Relaxed structures from a DFT study of an ordered monolayer of the alkyne C10H18 (R-C≡CH → RCC* + ½ H2, R = octyl) on bare Co(0001)

They can include metastable forms, forms that only their symmetry keeps from distorting, and reference structures, such as a clean host or a free molecule. Many lattices were held, and may come from another functional. Learned potentials proposed many of the starting structures, and made any amorphous part.

A slab (20 C, 28 Co and 34 H atoms, net moment 42.8 μB), relaxed in rev-vdW-DF2 with the first 14 atoms held:
82
Lattice="-8.6217 -2.1333 0 0 -4.2666 0 0 0 36" pbc="T T F"
Co -6.158 -4.978 1
Co -3.695 -4.978 1
Co -7.39 -2.844 1
Co -4.927 -2.844 1
Co -2.463 -2.844 1
Co 0 -2.844 1
Co -1.232 -0.711 1
Co -7.39 -5.689 3.001
Co -6.158 -3.556 3.001
Co -3.695 -3.555 3.001
Co -1.232 -3.555 3.001
Co -4.927 -1.422 3.001
Co -2.463 -1.422 3.001
Co 0 -1.422 3.001
Co -6.141 -4.982 5.005
Co -3.704 -4.983 5.048
Co -7.394 -2.853 5.004
Co -4.921 -2.821 5.036
Co -2.458 -2.848 5.023
Co -0.006 -2.838 5.016
Co -1.227 -0.711 5.004
Co -7.453 -5.724 6.933
Co -6.172 -3.517 6.948
Co -8.594 -3.569 6.995
Co -3.742 -3.559 6.97
Co -1.212 -3.592 6.994
Co -2.435 -1.37 6.972
Co -4.852 -1.452 7.197
C -6.208 -4.983 8.188
C -2.39 -2.878 8.184
C -7.373 -4.336 8.477
C -3.488 -2.179 8.607
H -0.312 -1.173 9.546
C -8.072 -3.967 9.757
C -3.925 -1.912 10.03
H -4.815 -1.267 10.028
H -8.504 -4.894 10.185
H -6.724 -2.376 10.3
H -2.462 -4.637 10.477
H -4.245 -2.882 10.458
C -7.141 -3.289 10.762
H -6.28 -3.955 10.965
C -2.871 -1.284 10.952
H -2.022 -1.978 11.088
H -0.079 -0.131 11.848
H -4.373 -4.54 12.126
C -7.855 -2.944 12.065
C -3.512 -0.948 12.301
H -8.308 -3.863 12.488
H -6.499 -5.645 12.699
H -3.945 -1.872 12.732
H -2.139 -3.652 12.916
C -6.944 -2.305 13.111
C -2.592 -4.572 13.337
H -6.094 -2.984 13.318
H -1.75 -0.987 13.56
H -8.507 -5.559 14.206
H -4.172 -3.551 14.403
C -7.671 -1.987 14.416
C -3.332 -4.236 14.632
H -8.14 -2.913 14.803
H -3.797 -5.157 15.03
H -6.322 -4.715 15.13
H -1.983 -2.687 15.324
C -6.777 -5.655 15.5
C -2.456 -3.61 15.716
H -5.933 -2.078 15.697
H -1.624 -4.297 15.957
H -8.356 -4.68 16.601
H -4.056 -2.59 16.746
C -7.526 -5.381 16.804
C -3.229 -3.282 16.993
H -8.001 -2.052 17.15
H -3.709 -4.204 17.369
H -6.187 -3.859 17.609
H -1.88 -1.741 17.75
C -6.641 -4.816 17.912
C -2.366 -2.67 18.095
H -5.819 -5.51 18.158
H -1.57 -3.364 18.409
H -7.215 -4.639 18.836
H -2.965 -2.423 18.986

A slab (20 C, 28 Co and 34 H atoms, net moment 42.5 μB), relaxed in rev-vdW-DF2 with the first 14 atoms held:
82
Lattice="-8.6217 -2.1333 0 0 -4.2666 0 0 0 36" pbc="T T F"
Co -6.158 -4.978 1
Co -3.695 -4.978 1
Co -7.39 -2.844 1
Co -4.927 -2.844 1
Co -2.463 -2.844 1
Co 0 -2.844 1
Co -1.232 -0.711 1
Co -7.39 -5.689 3.001
Co -6.158 -3.556 3.001
Co -3.695 -3.555 3.001
Co -1.232 -3.555 3.001
Co -4.927 -1.422 3.001
Co -2.463 -1.422 3.001
Co 0 -1.422 3.001
Co -8.611 -4.957 4.99
Co -6.138 -4.968 5.021
Co -3.672 -4.991 5.048
Co -7.397 -2.842 5.013
Co -4.928 -2.828 4.988
Co -2.461 -2.822 5.027
Co -1.245 -0.727 5.043
Co -7.461 -5.7 6.945
Co -1.197 -3.601 6.938
Co -3.725 -3.514 6.919
Co -8.592 -3.582 7.009
Co -6.163 -3.481 6.966
Co -4.941 -1.421 7.007
Co -2.47 -1.451 7.338
C -6.15 -4.994 8.202
C -2.446 -4.104 8.257
C -7.306 -4.343 8.51
C -2.919 -2.876 8.676
H -0.213 -1.177 9.616
C -7.992 -3.999 9.804
H -4.374 -1.786 9.795
C -3.602 -2.552 9.98
H -8.453 -4.933 10.186
H -4.128 -3.469 10.313
H -6.597 -2.482 10.477
H -2.163 -1.148 10.775
C -7.072 -3.399 10.875
H -6.25 -4.109 11.091
C -2.687 -2.065 11.105
H -1.907 -2.821 11.318
H -0.054 -0.25 11.904
H -4.302 -5.321 12.113
C -7.856 -3.088 12.15
C -3.502 -1.779 12.364
H -8.355 -4.012 12.502
H -4.023 -2.704 12.679
H -6.526 -5.843 12.959
H -2.167 -4.576 13.226
C -7.029 -2.503 13.295
C -2.691 -1.234 13.536
H -6.218 -3.21 13.565
H -1.898 -1.958 13.81
H -0.065 -3.632 14.25
H -4.357 -4.494 14.473
C -7.881 -2.207 14.53
H -8.397 -3.135 14.845
C -3.559 -0.942 14.759
H -4.082 -1.869 15.064
H -6.584 -4.977 15.412
H -2.257 -3.723 15.641
C -7.107 -5.903 15.718
C -2.785 -4.647 15.949
H -6.313 -2.349 16.017
H -1.993 -1.097 16.243
H -0.168 -2.757 16.613
C -8.005 -5.608 16.92
H -4.458 -3.627 16.853
C -3.672 -4.345 17.156
H -8.539 -2.265 17.208
H -4.205 -5.267 17.454
H -6.729 -4.118 17.881
C -7.254 -5.055 18.13
H -2.372 -2.858 18.086
C -2.902 -3.787 18.352
H -6.497 -5.772 18.491
H -2.146 -4.507 18.709
H -7.939 -4.844 18.967
H -3.572 -3.561 19.196

A slab (20 C, 28 Co and 34 H atoms, net moment 42.5 μB), relaxed in rev-vdW-DF2 with the first 14 atoms held:
82
Lattice="-8.6217 -2.1333 0 0 -4.2666 0 0 0 36" pbc="T T F"
Co -6.158 -4.978 1
Co -3.695 -4.978 1
Co -7.39 -2.844 1
Co -4.927 -2.844 1
Co -2.463 -2.844 1
Co 0 -2.844 1
Co -1.232 -0.711 1
Co -7.39 -5.689 3.001
Co -6.158 -3.556 3.001
Co -3.695 -3.555 3.001
Co -1.232 -3.555 3.001
Co -4.927 -1.422 3.001
Co -2.463 -1.422 3.001
Co 0 -1.422 3.001
Co -6.155 -4.993 5.003
Co -3.706 -4.974 4.997
Co -7.406 -2.849 5.001
Co -4.915 -2.838 5.018
Co -2.471 -2.85 5.017
Co -0.005 -2.822 5.03
Co -1.224 -0.715 5.044
Co -7.383 -5.663 6.948
Co -6.086 -3.602 6.919
Co -2.503 -1.372 6.95
Co -3.705 -3.593 7.009
Co -1.195 -3.555 6.968
Co -4.96 -1.449 7.002
Co -0.077 -1.459 7.17
C -7.339 -2.885 8.158
C -2.519 -2.856 8.201
C -6.183 -2.237 8.485
C -1.482 -2.049 8.59
H -5.029 -5.201 9.742
C -5.545 -1.911 9.809
H -0.505 -0.613 9.827
H -4.744 -2.652 9.994
C -1.081 -1.542 9.955
H -0.367 -2.274 10.383
H -2.927 -4.838 10.52
H -7.369 -5.471 10.714
C -6.54 -1.89 10.971
C -2.2 -1.276 10.964
H -6.991 -2.893 11.09
H -2.749 -2.208 11.194
H -1.042 -4.021 11.962
H -5.383 -4.733 12.099
C -1.593 -0.676 12.235
C -5.889 -5.703 12.272
H -5.087 -2.148 12.553
H -0.825 -1.372 12.63
H -3.349 -3.91 12.974
H -7.684 -4.865 13.132
C -6.867 -5.549 13.435
C -2.581 -4.614 13.352
H -3.127 -1.263 13.65
H -7.35 -2.255 13.654
H -1.361 -3.085 14.274
H -5.684 -4.055 14.449
C -1.893 -4.008 14.575
C -6.198 -5.005 14.696
H -1.105 -0.438 14.927
H -5.4 -1.436 15.017
H -3.622 -2.991 15.391
H -7.963 -4.077 15.531
C -2.836 -3.692 15.735
C -7.159 -4.766 15.858
H -3.366 -4.613 16.043
H -7.664 -5.714 16.125
H -1.59 -2.171 16.625
H -5.965 -3.242 16.812
C -2.116 -3.09 16.942
C -6.469 -4.186 17.092
H -1.325 -3.789 17.274
H -5.662 -4.872 17.412
H -3.838 -2.073 17.813
H -8.228 -3.242 17.975
C -3.041 -2.773 18.115
C -7.418 -3.933 18.263
H -3.529 -3.685 18.497
H -7.889 -4.87 18.603
H -2.49 -2.312 18.95
H -6.89 -3.49 19.122

A slab (10 C, 16 Co and 17 H atoms, net moment 25.3 μB), relaxed in rev-vdW-DF2 with the first 8 atoms held:
43
Lattice="2.4633 4.2666 0 -4.9267 0 0 0 0 36" pbc="T T F"
Co -2.463 1.422 1
Co 0 1.422 1
Co -1.232 3.555 1
Co 1.232 3.555 1
Co -3.695 0.711 3.001
Co -1.232 0.711 3.001
Co -2.463 2.844 3.001
Co 0 2.844 3.001
Co -2.464 1.436 5
Co -0.003 1.425 5.016
Co -1.237 3.548 5.034
Co 1.229 3.549 5.038
Co -3.623 0.677 6.959
Co -1.301 0.682 6.962
Co -0.003 2.843 7.015
Co -2.464 2.899 7.031
C 0.015 1.437 8.177
C -0.013 0.109 8.502
H -2.884 2.651 9.728
C -2.519 3.688 9.843
H -0.448 3.111 9.935
H 1.66 4.221 10.463
C -1.169 3.658 10.568
H -3.241 0.422 10.675
H -1.821 2.018 11.81
C -1.29 2.983 11.934
H 0.67 2.073 11.969
C 0.048 2.716 12.619
H -1.93 3.594 12.598
H 0.606 3.667 12.732
H -0.699 1.122 13.873
H -3.116 1.066 14.045
C -0.114 2.056 13.988
H -0.724 2.711 14.639
C -3.722 1.737 14.686
H -3.129 2.667 14.791
H -4.487 0.16 15.947
C -3.91 1.097 16.061
H -1.961 0.124 16.187
H 0.392 1.761 16.686
C -2.595 0.806 16.779
H -2.021 1.733 16.939
H -2.764 0.34 17.763

A slab (10 C, 16 Co and 17 H atoms, net moment 25.3 μB), relaxed in rev-vdW-DF2 with the first 8 atoms held:
43
Lattice="-4.9267 0 0 0 -4.2666 0 0 0 36" pbc="T T F"
Co -2.463 -2.844 1
Co 0 -2.844 1
Co -3.695 -0.711 1
Co -1.232 -0.711 1
Co -3.695 -3.555 3.001
Co -1.232 -3.555 3.001
Co -2.463 -1.422 3.001
Co 0 -1.422 3.001
Co -2.466 -2.857 5.022
Co -0.009 -2.845 5.015
Co -3.698 -0.726 5.03
Co -1.218 -0.71 5.03
Co -1.254 -3.561 6.998
Co -3.699 -3.516 6.972
Co -4.907 -1.454 7.027
Co -2.374 -1.441 6.968
C -3.706 -0.769 8.25
C -2.58 -0.064 8.516
H -1.053 -3.066 9.314
C -1.87 -3.719 9.688
H -2.584 -3.029 10.181
H -0.62 -1.141 10.165
C -1.258 -0.419 10.704
H -4.56 -3.356 11.169
H -2.056 -0.994 11.211
C -0.41 -3.922 11.721
H -1.033 -3.161 12.227
H -4.046 -1.302 12.27
C -4.662 -0.534 12.773
H -3.02 -3.453 13.171
H -0.508 -1.087 13.341
C -3.796 -3.999 13.743
H -4.417 -3.22 14.223
H -2.486 -1.344 14.357
C -3.125 -0.575 14.828
H -1.517 -3.461 15.24
H -3.901 -1.129 15.39
C -2.294 -4.01 15.805
H -2.942 -3.236 16.256
H -0.968 -1.334 16.507
C -1.638 -0.56 16.917
H -2.395 -1.073 17.534
H -1.041 -4.186 17.586

A slab (10 C, 16 Co and 17 H atoms, net moment 25.5 μB), relaxed in rev-vdW-DF2 with the first 8 atoms held:
43
Lattice="2.4633 4.2666 0 -4.9267 0 0 0 0 36" pbc="T T F"
Co -2.463 1.422 1
Co 0 1.422 1
Co -1.232 3.555 1
Co 1.232 3.555 1
Co -3.695 0.711 3.001
Co -1.232 0.711 3.001
Co -2.463 2.844 3.001
Co 0 2.844 3.001
Co -2.458 1.426 5.036
Co -0.011 1.419 5.002
Co -1.236 3.553 5.024
Co 1.238 3.557 5.04
Co -1.265 0.693 7.019
Co -3.699 0.791 6.961
Co 0.066 2.807 6.973
Co -2.45 2.851 7.036
C -1.24 3.56 8.222
C -0.092 4.237 8.503
H -0.826 0.714 9.545
C -1.868 0.416 9.767
H -2.378 1.337 10.106
H 0.949 2.673 10.494
H -1.482 3.001 10.843
C 0.585 3.64 10.89
C -0.773 3.45 11.559
H 1.317 3.962 11.652
H -3.654 0.176 11.817
H -0.197 1.632 12.588
C -0.672 2.603 12.83
H -2.667 1.767 12.866
C -2.003 2.349 13.53
H 0.018 3.105 13.535
H -2.517 3.317 13.697
H -1.31 0.677 14.725
H -3.807 0.698 14.892
C -1.858 1.629 14.872
H -1.228 2.238 15.548
C -3.194 1.34 15.552
H 1.171 2.287 15.655
C -3.045 0.684 16.923
H -0.031 3.998 16.853
H -4.025 0.471 17.38
H -2.487 1.337 17.615

A slab (16 Co atoms, net moment 26.9 μB), relaxed in rev-vdW-DF2 with the first 8 atoms held:
16
Lattice="2.4633 4.2666 0 -4.9267 0 0 0 0 36" pbc="T T F"
Co -2.463 1.422 1
Co 0 1.422 1
Co -1.232 3.555 1
Co 1.232 3.555 1
Co -3.695 0.711 3.001
Co -1.232 0.711 3.001
Co -2.463 2.844 3.001
Co 0 2.844 3.001
Co -2.463 1.426 5.042
Co 0.001 1.424 5.041
Co -1.23 3.559 5.041
Co 1.231 3.559 5.041
Co -3.693 0.714 6.979
Co -1.232 0.714 6.979
Co -2.463 2.85 6.978
Co 0 2.846 6.978

A slab (10 C, 20 Co and 17 H atoms, net moment 31.1 μB), relaxed in rev-vdW-DF2 with the first 10 atoms held:
47
Lattice="-6.1583 -2.1333 0 0 -4.2666 0 0 0 36" pbc="T T F"
Co -3.695 -4.978 1
Co -4.927 -2.844 1
Co -2.463 -2.844 1
Co 0 -2.844 1
Co -1.232 -0.711 1
Co -4.927 -5.689 3.001
Co -3.695 -3.555 3.001
Co -1.232 -3.555 3.001
Co -2.463 -1.422 3.001
Co 0 -1.422 3.001
Co -6.149 -4.986 5.025
Co -3.697 -4.98 5.029
Co -4.92 -2.834 5.031
Co -2.464 -2.838 5.013
Co -1.236 -0.717 5.029
Co -3.681 -3.568 6.943
Co -4.943 -5.722 7.036
Co -6.063 -3.586 6.977
Co -1.229 -3.498 6.966
Co -2.497 -1.442 7.014
C -1.26 -0.745 8.162
C -0.115 -0.081 8.531
H -4.272 -4.686 9.5
H -3.684 -2.061 9.759
C -5.836 -6.12 9.933
C -4.42 -5.588 10.128
H -0.404 -3.233 10.3
H -5.983 -2.749 10.569
H -2.551 -3.829 11.194
H -1.988 -1.212 11.493
C -4.135 -5.247 11.589
C -2.723 -4.72 11.829
H -4.869 -4.494 11.939
H -4.303 -1.878 12.217
H -0.853 -2.971 12.966
C -2.473 -4.369 13.295
H -0.324 -0.363 13.28
C -1.063 -3.863 13.589
H -3.206 -3.602 13.614
H -2.678 -0.992 13.921
H -5.351 -4.256 14.756
H -4.839 -5.921 15.106
C -0.844 -3.514 15.062
C -5.588 -5.151 15.355
H -1.58 -2.744 15.362
H -1.064 -4.403 15.682
H -5.458 -4.888 16.416

A slab (10 C, 20 Co and 17 H atoms, net moment 31.2 μB), relaxed in rev-vdW-DF2 with the first 10 atoms held:
47
Lattice="-6.1583 -2.1333 0 0 -4.2666 0 0 0 36" pbc="T T F"
Co -3.695 -4.978 1
Co -4.927 -2.844 1
Co -2.463 -2.844 1
Co 0 -2.844 1
Co -1.232 -0.711 1
Co -4.927 -5.689 3.001
Co -3.695 -3.555 3.001
Co -1.232 -3.555 3.001
Co -2.463 -1.422 3.001
Co 0 -1.422 3.001
Co -6.149 -4.982 5.029
Co -3.691 -4.979 5.033
Co -4.923 -2.837 5.017
Co -2.468 -2.835 5.031
Co -1.238 -0.721 5.024
Co -3.706 -3.566 6.949
Co -4.886 -5.708 7.03
Co -1.315 -3.579 6.97
Co -2.451 -1.448 7.038
Co 0 -1.368 6.969
C -6.115 -5.015 8.188
C -1.116 -2.235 8.515
H -2.612 -1.181 9.65
C -1.714 -1.802 9.829
H -0.238 -0.245 10.061
H -2.069 -2.706 10.364
H -5.222 -4.573 10.531
C -0.701 -1.027 10.689
C -5.77 -4.023 11.32
H -4.255 -2.491 11.478
H -1.255 -0.505 11.49
H -0.082 -2.656 11.964
C -4.783 -3.198 12.146
H -3.223 -4.691 12.191
C -3.769 -4.048 12.907
H -5.341 -2.571 12.868
H -2.216 -2.547 13.052
H -4.306 -4.743 13.579
C -2.772 -3.228 13.725
H -1.247 -0.488 13.815
H -3.327 -2.574 14.424
C -1.78 -4.084 14.513
H -0.185 -2.598 14.658
H -2.34 -4.749 15.196
C -0.762 -3.273 15.314
H -0.046 -3.93 15.833
H -1.257 -2.648 16.074

A slab (10 C, 20 Co and 17 H atoms, net moment 31.1 μB), relaxed in rev-vdW-DF2 with the first 10 atoms held:
47
Lattice="-6.1583 -2.1333 0 0 -4.2666 0 0 0 36" pbc="T T F"
Co -3.695 -4.978 1
Co -4.927 -2.844 1
Co -2.463 -2.844 1
Co 0 -2.844 1
Co -1.232 -0.711 1
Co -4.927 -5.689 3.001
Co -3.695 -3.555 3.001
Co -1.232 -3.555 3.001
Co -2.463 -1.422 3.001
Co 0 -1.422 3.001
Co -6.149 -4.985 5.025
Co -3.699 -4.979 5.028
Co -4.922 -2.833 5.03
Co -2.465 -2.838 5.009
Co -1.237 -0.715 5.026
Co -3.683 -3.567 6.942
Co -4.947 -5.721 7.045
Co -6.064 -3.583 6.98
Co -1.231 -3.496 6.963
Co -2.5 -1.44 7.011
C -1.266 -0.745 8.16
C -0.128 -0.077 8.541
H -4.239 -4.752 9.537
C -5.877 -6.108 9.949
H -3.731 -2.144 9.857
C -4.447 -5.63 10.181
H -0.423 -3.183 10.278
H -6.081 -2.717 10.597
H -2.551 -3.919 11.271
C -4.204 -5.265 11.644
H -2.065 -1.312 11.643
C -2.783 -4.783 11.926
H -4.923 -4.477 11.95
H -4.428 -1.874 12.285
H -0.873 -3.089 13.065
C -2.57 -4.395 13.389
H -0.437 -0.492 13.456
C -1.147 -3.945 13.713
H -3.276 -3.584 13.655
H -2.836 -0.986 14.036
H -5.383 -4.393 14.89
C -0.956 -3.554 15.179
H -4.97 -1.807 15.296
H -1.657 -2.734 15.427
C -5.684 -5.258 15.503
H -1.245 -4.406 15.822
H -5.572 -4.976 16.561
